Relaxed crystal structures

GeRuO4 (Cmmm), relaxed in LDA:
{"group": "Cmmm", "cell": {"a": 6.213, "b": 6.291, "c": 2.992}, "sites": [["Ru", "2a", 0, 0, 0], ["Ge", "2c", 0.5, 0, 0.5], ["O", "4h", 0.1978, 0, 0.5], ["O", "4i", 0, 0.311, 0]]}

GeMoO4 (Cmmm), relaxed in r2SCAN:
{"group": "Cmmm", "cell": {"a": 6.482, "b": 6.681, "c": 5.664}, "sites": [["Ge", "2b", 0.5, 0, 0], ["Ge", "2c", 0.5, 0, 0.5], ["Mo", "4k", 0, 0, 0.227], ["O", "4i", 0, 0.2269, 0], ["O", "4j", 0, 0.2071, 0.5], ["O", "8o", 0.3077, 0, 0.2481]]}

NiGeO4 (Cmmm), relaxed in r2SCAN:
{"group": "Cmmm", "cell": {"a": 6.154, "b": 6.084, "c": 2.875}, "sites": [["Ni", "2a", 0, 0, 0], ["Ge", "2c", 0.5, 0, 0.5], ["O", "4h", 0.191, 0, 0.5], ["O", "4i", 0, 0.3049, 0]]}

NiGeO4 (P2/m), no spin, relaxed in r2SCAN:
{"group": "P2/m", "cell": {"a": 4.397, "b": 2.87, "c": 4.255, "beta": 89.44}, "sites": [["Ni", "1a", 0, 0, 0], ["Ge", "1h", 0.5, 0.5, 0.5], ["O", "2n", 0.1713, 0.5, 0.2119], ["O", "2m", 0.6782, 0, 0.287]]}

SnMoO4 (Cmmm), relaxed in r2SCAN:
{"group": "Cmmm", "cell": {"a": 6.66, "b": 6.753, "c": 3.156}, "sites": [["Sn", "2c", 0.5, 0, 0.5], ["Mo", "2a", 0, 0, 0], ["O", "4g", 0.2987, 0, 0], ["O", "4j", 0, 0.1965, 0.5]]}
